Relaxed structures: I-4 InPS4(100) on P3221 SiO2(10-10)

2 cells of InPS4(100) on 4 of SiO2(10-10), with [01-1] along [0001]; the film is strained by +4.7% and −1.9% in the plane and −1.9% along its normal. The learned potential PET-MAD placed the film on the substrate, for up to three pairs of terminations. DFT then relaxed up to 6 Å on each side of the interface, with the rest of the substrate held and the rest of the film rigid, and the same atoms of each slab alone.

The interface (14 In, 120 O, 14 P, 56 S and 60 Si atoms), relaxed in r2SCAN+rVV10:
264
Lattice="0 10.7655 0 -9.748 -5.3827 0 0 0 56" pbc="T T F"
O -5.275 -0.878 7.396
O -5.275 4.505 7.396
O -0.401 4.505 7.396
O -0.401 9.888 7.396
Si -4.905 -1.629 8.647
Si -4.905 3.753 8.647
Si -0.031 3.753 8.647
Si -0.031 9.136 8.647
O -5.613 -2.964 9.189
O -5.613 2.419 9.189
O -0.739 2.419 9.189
O -0.739 7.802 9.189
O -8.673 -1.187 9.743
O -3.799 -1.187 9.743
O -8.673 4.196 9.743
O -3.799 4.196 9.743
O -7.62 -4.205 10.333
O -7.62 1.178 10.333
O -2.746 1.178 10.333
O -2.746 6.56 10.333
Si -6.153 1.794 10.579
Si -1.279 1.794 10.579
Si -6.153 7.177 10.579
Si -1.279 7.177 10.579
Si -8.588 -0.003 10.855
Si -3.714 -0.002 10.855
Si -8.588 5.38 10.855
Si -3.714 5.38 10.855
O -5.193 0.599 11.085
O -0.319 0.599 11.085
O -5.193 5.982 11.085
O -0.319 5.982 11.085
O -6.186 -2.411 11.681
O -6.186 2.972 11.681
O -1.312 2.972 11.681
O -1.312 8.355 11.681
O -8.052 -0.623 12.238
O -3.178 -0.623 12.238
O -8.052 4.76 12.238
O -3.178 4.76 12.238
Si -7.129 -1.804 12.841
Si -7.129 3.578 12.841
Si -2.255 3.579 12.841
Si -2.255 8.961 12.841
O -8.072 -2.987 13.406
O -8.072 2.396 13.406
O -3.198 2.396 13.406
O -3.198 7.778 13.406
O -6.204 -1.19 14.006
O -6.204 4.193 14.006
O -1.33 4.193 14.006
O -1.33 9.575 14.006
O -5.219 1.19 14.575
O -0.345 1.19 14.575
O -5.219 6.573 14.575
O -0.345 6.573 14.575
Si -8.616 -3.588 14.8
Si -8.616 1.794 14.8
Si -3.742 1.794 14.8
Si -3.742 7.177 14.8
Si -6.179 0 15.101
Si -1.305 0 15.101
Si -6.179 5.383 15.101
Si -1.305 5.383 15.101
O -7.656 0.604 15.326
O -2.782 0.604 15.326
O -7.656 5.987 15.326
O -2.782 5.987 15.326
O -8.641 -2.398 15.895
O -8.641 2.984 15.895
O -3.767 2.984 15.895
O -3.767 8.367 15.895
O -5.636 -0.604 16.493
O -5.636 4.779 16.493
O -0.762 4.779 16.493
O -0.762 10.161 16.493
Si -9.575 -1.794 17.061
Si -4.701 -1.794 17.061
Si -9.575 3.589 17.061
Si -4.701 3.589 17.061
O -5.636 -2.984 17.629
O -5.636 2.398 17.629
O -0.762 2.398 17.629
O -0.762 7.781 17.629
O -8.641 -1.19 18.227
O -3.767 -1.19 18.227
O -8.641 4.193 18.227
O -3.767 4.193 18.227
O -7.656 -4.193 18.796
O -7.656 1.19 18.796
O -2.782 1.19 18.796
O -2.782 6.573 18.796
Si -6.179 1.794 19.021
Si -1.305 1.794 19.021
Si -6.179 7.177 19.021
Si -1.305 7.177 19.021
Si -8.616 0 19.322
Si -3.742 0 19.322
Si -8.616 5.383 19.322
Si -3.742 5.383 19.322
O -5.219 0.604 19.547
O -0.345 0.604 19.547
O -5.219 5.987 19.547
O -0.345 5.987 19.547
O -6.204 -2.398 20.116
O -6.204 2.984 20.116
O -1.33 2.984 20.116
O -1.33 8.367 20.116
O -8.073 -0.604 20.714
O -3.199 -0.604 20.714
O -8.073 4.779 20.714
O -3.199 4.779 20.714
Si -7.138 -1.794 21.282
Si -7.138 3.588 21.282
Si -2.264 3.588 21.282
Si -2.264 8.971 21.282
O -8.073 -2.984 21.85
O -8.073 2.398 21.85
O -3.199 2.398 21.85
O -3.199 7.781 21.85
O -6.204 -1.19 22.448
O -6.204 4.193 22.448
O -1.33 4.193 22.448
O -1.33 9.575 22.448
O -5.219 1.19 23.017
O -0.345 1.19 23.017
O -5.219 6.573 23.017
O -0.345 6.573 23.017
Si -8.616 -3.588 23.242
Si -8.616 1.794 23.242
Si -3.742 1.794 23.242
Si -3.742 7.177 23.242
Si -1.311 0.004 23.533
Si -6.186 5.385 23.538
Si -1.288 5.389 23.534
Si -6.157 -0.029 23.567
O -2.775 5.973 23.729
O -7.624 0.626 23.784
O -2.786 0.606 23.761
O -7.664 5.981 23.774
O -8.601 -2.366 24.255
O -3.843 2.939 24.344
O -3.736 8.337 24.366
O -8.705 2.943 24.463
O -5.651 -0.743 24.942
O -5.671 4.774 24.938
O -0.567 4.931 24.894
O -0.798 10.178 24.927
Si -9.383 -1.642 25.445
Si -4.524 3.799 25.505
Si -4.586 -1.804 25.589
Si -9.531 3.764 25.628
O -0.697 2.725 26.091
O -3.278 4.626 26.078
O -8.162 -1.273 26.444
O -3.616 -0.895 26.516
O -5.14 7.738 26.493
O -0.652 8.149 26.546
O -5.208 2.856 26.641
O -8.683 4.73 26.672
O -7.146 1.111 27.073
O -2.479 1.326 27.266
O -9.635 0.45 27.431
Si -1.304 2.395 27.543
Si -8.139 -0.096 27.551
Si -3.008 5.076 27.6
O -7.04 6.494 27.644
Si -3.445 0.14 27.719
Si -5.899 1.888 27.705
Si -8.494 5.855 27.829
O -2.282 6.498 27.79
Si -0.781 7.114 27.788
Si -5.459 6.894 27.878
O -2.03 3.802 28.129
O -4.557 5.495 28.055
O -9.74 -3.872 28.151
O -4.858 0.765 28.228
O -6.474 2.784 28.973
O -0.331 7.729 29.174
O -5.243 7.781 29.175
S -2.644 -1.091 29.265
S -8.002 -0.685 29.538
S -8.389 4.947 29.83
S -2.786 2.13 30.313
P -6.9 3.559 30.257
In -5.971 -1.634 30.489
P -2.808 0.275 30.852
S -5.168 4.209 31.081
In -0.423 8.189 31.114
S -7.792 2.467 31.74
S -4.436 -0.321 31.95
S -1.048 -0.046 31.947
S -1.568 4.256 32.029
S -6.808 -3.736 32.164
S -2.516 7.362 32.231
S -7.611 -0.683 32.656
In -0.996 2.195 33.345
In -5.79 5.057 33.384
P -2.01 5.728 33.373
P -7.218 -2.335 33.639
S -0.354 5.97 34.549
S -3.604 5.31 34.619
S -8.745 -3.048 34.823
S -5.491 -2.347 34.767
S -6.641 1.509 34.87
S -1.84 9.543 34.903
S -2.724 1.934 35.142
S -7.598 4.625 35.142
In -5.776 -0.385 36.243
P -2.159 0.3 36.227
P -7.033 2.991 36.227
In -0.902 7.689 36.243
S -0.432 0.553 37.301
S -5.306 3.244 37.301
S -3.666 -0.1 37.555
S -8.54 2.591 37.555
S -1.795 4.189 37.648
S -6.669 6.88 37.648
S -7.598 -0.758 37.908
S -2.724 7.316 37.908
P -7.033 -2.392 38.992
In -0.902 2.306 39.008
In -5.776 4.997 39.008
P -2.159 5.683 38.992
S -5.306 -2.138 40.066
S -0.432 5.936 40.066
S -8.54 -2.791 40.32
S -3.666 5.283 40.32
S -6.669 1.497 40.413
S -1.795 9.572 40.413
S -2.724 1.934 40.673
S -7.598 4.625 40.673
In -5.776 -0.385 41.773
P -2.159 0.3 41.757
P -7.033 2.991 41.757
In -0.902 7.689 41.773
S -0.432 0.553 42.831
S -5.306 3.244 42.831
S -3.666 -0.1 43.085
S -8.54 2.591 43.085
S -1.795 4.189 43.179
S -6.669 6.88 43.179
S -7.546 -0.728 43.481
S -2.672 7.346 43.481
P -7.016 -2.391 44.537
P -2.141 5.683 44.537
In -0.916 2.294 44.551
In -5.79 4.986 44.551
S -5.298 -2.224 45.652
S -0.424 5.851 45.652
S -8.528 -2.824 45.853
S -6.699 1.522 45.892
S -3.654 5.25 45.853
S -1.825 9.596 45.892
S -2.693 1.847 46.284
S -7.568 4.538 46.284
In -4.926 0.067 46.599
In -0.051 8.142 46.599
P -1.9 0.259 47.432
P -6.774 2.951 47.432
S -0.303 0.586 48.439
S -5.177 3.278 48.439
S -3.545 -0.246 48.59
S -8.419 2.445 48.59

The strained slab of I-4 InPS4(100) alone (14 In, 14 P and 56 S atoms), relaxed in r2SCAN+rVV10:
84
Lattice="0 10.7655 0 -9.748 -5.3827 0 0 0 33.6" pbc="T T F"
S -6.799 1.5 7.166
S -1.925 9.573 7.167
S -2.892 2.013 7.321
S -7.767 4.705 7.321
P -2.354 0.477 8.327
P -7.229 3.168 8.326
In -5.788 0.515 9.159
In -0.914 8.589 9.16
S -0.547 0.556 9.478
S -5.423 3.248 9.479
S -3.618 -0.182 9.897
S -8.491 2.51 9.898
S -1.773 4.216 9.903
S -6.648 6.908 9.901
S -7.673 -0.74 10.23
S -2.8 7.336 10.23
P -7.04 -2.386 11.272
In -0.934 2.284 11.26
In -5.809 4.977 11.259
P -2.165 5.69 11.272
S -5.326 -2.133 12.374
S -0.45 5.941 12.374
S -8.562 -2.857 12.578
S -3.688 5.218 12.576
S -6.671 1.49 12.725
S -1.797 9.564 12.724
S -2.721 1.938 12.983
S -7.595 4.63 12.983
In -5.773 -0.381 14.084
P -2.156 0.304 14.068
P -7.03 2.996 14.068
In -0.899 7.693 14.084
S -0.429 0.557 15.142
S -5.303 3.249 15.142
S -3.664 -0.095 15.396
S -8.538 2.596 15.396
S -1.792 4.193 15.489
S -6.666 6.885 15.489
S -7.595 -0.753 15.749
S -2.721 7.321 15.749
P -7.03 -2.387 16.833
In -0.899 2.31 16.849
In -5.773 5.002 16.849
P -2.156 5.687 16.833
S -5.303 -2.134 17.907
S -0.429 5.94 17.907
S -8.538 -2.787 18.161
S -3.664 5.287 18.161
S -6.666 1.502 18.254
S -1.792 9.576 18.254
S -2.721 1.938 18.514
S -7.595 4.63 18.514
In -5.773 -0.381 19.614
P -2.156 0.304 19.599
P -7.03 2.996 19.599
In -0.899 7.693 19.614
S -0.429 0.557 20.672
S -5.303 3.249 20.672
S -3.664 -0.095 20.926
S -8.538 2.596 20.926
S -1.792 4.193 21.02
S -6.666 6.885 21.02
S -7.543 -0.723 21.322
S -2.669 7.351 21.322
P -7.013 -2.387 22.378
In -0.913 2.299 22.392
In -5.787 4.99 22.392
P -2.139 5.687 22.378
S -5.295 -2.219 23.493
S -0.421 5.855 23.493
S -8.525 -2.82 23.694
S -6.696 1.526 23.733
S -3.651 5.255 23.694
S -1.822 9.6 23.733
S -2.691 1.852 24.125
S -7.565 4.543 24.125
In -4.923 0.072 24.44
In -0.049 8.146 24.44
P -1.898 0.264 25.273
P -6.772 2.955 25.273
S -0.301 0.591 26.28
S -5.175 3.282 26.28
S -3.543 -0.242 26.431
S -8.417 2.449 26.431

The interface (14 In, 120 O, 14 P, 56 S and 60 Si atoms), relaxed in r2SCAN+rVV10:
264
Lattice="0 10.7655 0 -9.748 -5.3827 0 0 0 53.76" pbc="T T F"
O -8.764 -1.437 6.675
O -3.89 -1.437 6.675
O -8.764 3.945 6.675
O -3.89 3.945 6.675
O -6.995 0.761 6.913
O -2.122 0.761 6.913
O -6.995 6.143 6.913
O -2.122 6.143 6.913
Si -8.28 -0.218 7.464
Si -3.406 -0.218 7.464
Si -8.28 5.165 7.464
Si -3.406 5.165 7.464
Si -5.91 1.584 7.682
Si -1.036 1.584 7.682
Si -5.91 6.967 7.682
Si -1.036 6.967 7.682
O -9.342 -4.351 7.771
O -9.342 1.032 7.771
O -4.468 1.032 7.771
O -4.468 6.415 7.771
O -6.19 -2.581 8.626
O -6.19 2.802 8.626
O -1.316 2.802 8.626
O -1.316 8.185 8.626
O -7.778 -0.52 9.028
O -2.904 -0.52 9.028
O -7.778 4.863 9.028
O -2.904 4.863 9.028
Si -7.112 -1.796 9.724
Si -7.112 3.586 9.724
Si -2.238 3.586 9.724
Si -2.238 8.969 9.724
O -8.122 -2.913 10.299
O -8.122 2.47 10.299
O -3.248 2.47 10.299
O -3.248 7.852 10.299
O -6.176 -1.223 10.91
O -6.176 4.16 10.91
O -1.302 4.16 10.91
O -1.302 9.543 10.91
O -5.216 1.18 11.433
O -0.342 1.18 11.433
O -5.216 6.563 11.433
O -0.342 6.563 11.433
Si -8.619 -3.581 11.678
Si -8.619 1.802 11.678
Si -3.745 1.802 11.678
Si -3.745 7.185 11.678
Si -6.179 0 11.979
Si -1.305 0 11.979
Si -6.179 5.383 11.979
Si -1.305 5.383 11.979
O -7.656 0.604 12.205
O -2.782 0.604 12.205
O -7.656 5.987 12.205
O -2.782 5.987 12.205
O -8.641 -2.398 12.773
O -8.641 2.984 12.773
O -3.767 2.984 12.773
O -3.767 8.367 12.773
O -5.636 -0.604 13.371
O -5.636 4.779 13.371
O -0.762 4.779 13.371
O -0.762 10.161 13.371
Si -9.575 -1.794 13.94
Si -4.701 -1.794 13.94
Si -9.575 3.589 13.94
Si -4.701 3.589 13.94
O -5.636 -2.984 14.508
O -5.636 2.398 14.508
O -0.762 2.398 14.508
O -0.762 7.781 14.508
O -8.641 -1.19 15.106
O -3.767 -1.19 15.106
O -8.641 4.193 15.106
O -3.767 4.193 15.106
O -7.656 -4.193 15.674
O -7.656 1.19 15.674
O -2.782 1.19 15.674
O -2.782 6.573 15.674
Si -6.179 1.794 15.9
Si -1.305 1.794 15.9
Si -6.179 7.177 15.9
Si -1.305 7.177 15.9
Si -8.616 0 16.2
Si -3.742 0 16.2
Si -8.616 5.383 16.2
Si -3.742 5.383 16.2
O -5.219 0.604 16.426
O -0.345 0.604 16.426
O -5.219 5.987 16.426
O -0.345 5.987 16.426
O -6.204 -2.398 16.994
O -6.204 2.984 16.994
O -1.33 2.984 16.994
O -1.33 8.367 16.994
O -8.073 -0.604 17.592
O -3.199 -0.604 17.592
O -8.073 4.779 17.592
O -3.199 4.779 17.592
Si -7.138 -1.794 18.161
Si -7.138 3.588 18.161
Si -2.264 3.588 18.161
Si -2.264 8.971 18.161
O -8.073 -2.984 18.729
O -8.073 2.398 18.729
O -3.199 2.398 18.729
O -3.199 7.781 18.729
O -6.204 -1.19 19.327
O -6.204 4.193 19.327
O -1.33 4.193 19.327
O -1.33 9.575 19.327
O -5.219 1.19 19.895
O -0.345 1.19 19.895
O -5.219 6.573 19.895
O -0.345 6.573 19.895
Si -8.616 -3.588 20.121
Si -8.616 1.794 20.121
Si -3.742 1.794 20.121
Si -3.742 7.177 20.121
Si -6.179 0 20.421
Si -1.305 0 20.421
Si -6.179 5.383 20.421
Si -1.305 5.383 20.421
O -7.656 0.604 20.647
O -2.782 0.604 20.647
O -7.656 5.987 20.647
O -2.782 5.987 20.647
O -8.641 -2.398 21.215
O -8.641 2.984 21.215
O -3.767 2.984 21.215
O -3.767 8.367 21.215
O -5.633 -0.634 21.804
O -5.622 4.834 21.823
O -0.772 4.777 21.811
O -0.811 10.09 21.811
Si -4.721 3.6 22.335
Si -9.54 -1.756 22.411
Si -4.659 -1.768 22.42
Si -9.555 3.585 22.398
O -5.654 2.343 22.676
O -0.679 2.346 22.886
O -0.615 7.748 23.139
O -5.597 -2.766 23.319
O -3.543 -1.106 23.381
O -8.585 4.296 23.466
O -7.579 0.96 23.629
O -3.889 4.148 23.598
O -8.801 -1.111 23.676
O -2.871 6.58 23.863
Si -6.183 1.644 24.003
O -2.729 1.325 24.1
Si -1.216 1.835 24.31
O -7.611 -4.198 24.37
Si -1.448 7.144 24.37
Si -3.64 0.06 24.488
O -5.175 0.529 24.592
Si -3.766 5.416 24.582
Si -6.171 7.245 24.639
Si -8.603 0.253 24.694
Si -8.607 5.338 24.701
O -0.333 0.598 24.89
O -0.664 5.705 24.924
O -5.172 6.035 25.022
O -6.331 2.803 25.129
O -1.171 3.062 25.349
O -8.678 1.787 25.645
O -1.615 8.191 25.562
O -3.172 -0.536 25.894
O -2.954 4.943 25.894
O -6.317 -2.568 25.957
O -7.976 -0.537 25.964
O -8.186 4.451 26.009
Si -1.408 4.497 26.014
Si -7.64 2.914 26.081
Si -2.43 9.03 26.688
Si -7.148 -1.531 26.88
O -0.845 4.572 27.455
O -3.473 8.128 27.494
S -5.452 -0.294 27.698
S -1.218 -0.441 27.944
O -7.973 -1.992 28.144
S -6.668 2.935 28.07
S -0.462 7.247 28.331
In -9.35 -0.666 29.049
P -6.175 1.167 29.047
In -4.235 -2.099 29.303
P -0.748 8.89 29.386
S -4.326 1.469 29.919
S -7.478 0.498 30.407
S -8.778 4.012 30.384
S -5.267 4.978 30.527
S -0.513 2.2 30.579
S -6.208 -2.7 30.697
S -1.375 5.262 30.792
S -2.292 8.898 30.778
In -4.56 3.019 31.883
P -5.648 6.468 31.869
In -9.324 -5.016 32.003
P -0.961 3.674 31.957
S -3.955 6.681 33.002
S -8.993 -1.523 33.086
S -2.48 3.171 33.242
S -7.161 6.124 33.212
S -5.375 -0.469 33.34
S -0.483 7.596 33.355
S -1.441 -0.037 33.615
S -6.315 2.654 33.615
In -4.492 -2.356 34.716
In -9.366 0.335 34.716
P -5.749 1.02 34.7
P -0.875 9.094 34.7
S -4.022 1.273 35.774
S -8.896 3.965 35.774
S -7.257 0.621 36.028
S -2.383 8.695 36.028
S -0.511 2.218 36.121
S -5.385 4.909 36.121
S -6.315 -2.729 36.381
S -1.441 5.346 36.381
In -9.366 -5.048 37.481
In -4.492 3.026 37.481
P -0.875 3.712 37.465
P -5.749 6.403 37.465
S -8.896 -1.418 38.539
S -4.022 6.656 38.539
S -2.383 3.312 38.793
S -7.257 6.003 38.793
S -5.385 -0.473 38.886
S -0.511 7.601 38.886
S -1.441 -0.037 39.146
S -6.315 2.654 39.146
In -4.492 -2.356 40.246
In -9.366 0.335 40.246
P -5.749 1.02 40.231
P -0.875 9.094 40.231
S -4.022 1.273 41.304
S -8.896 3.965 41.304
S -7.257 0.621 41.558
S -2.383 8.695 41.558
S -0.511 2.218 41.652
S -5.385 4.909 41.652
S -6.262 -2.699 41.954
S -1.388 5.375 41.954
In -9.38 -5.059 43.024
In -4.506 3.015 43.024
P -0.858 3.712 43.01
P -5.732 6.403 43.01
S -8.888 -1.503 44.125
S -4.014 6.571 44.125
S -2.371 3.279 44.326
S -7.245 5.971 44.326
S -5.416 -0.449 44.365
S -0.542 7.625 44.365
S -1.41 -0.124 44.757
S -6.284 2.568 44.757
In -3.642 -1.904 45.072
In -8.516 0.788 45.072
P -5.491 0.98 45.905
P -0.617 9.054 45.905
S -3.894 1.307 46.912
S -8.768 3.998 46.912
S -7.136 0.474 47.063
S -2.262 8.548 47.063
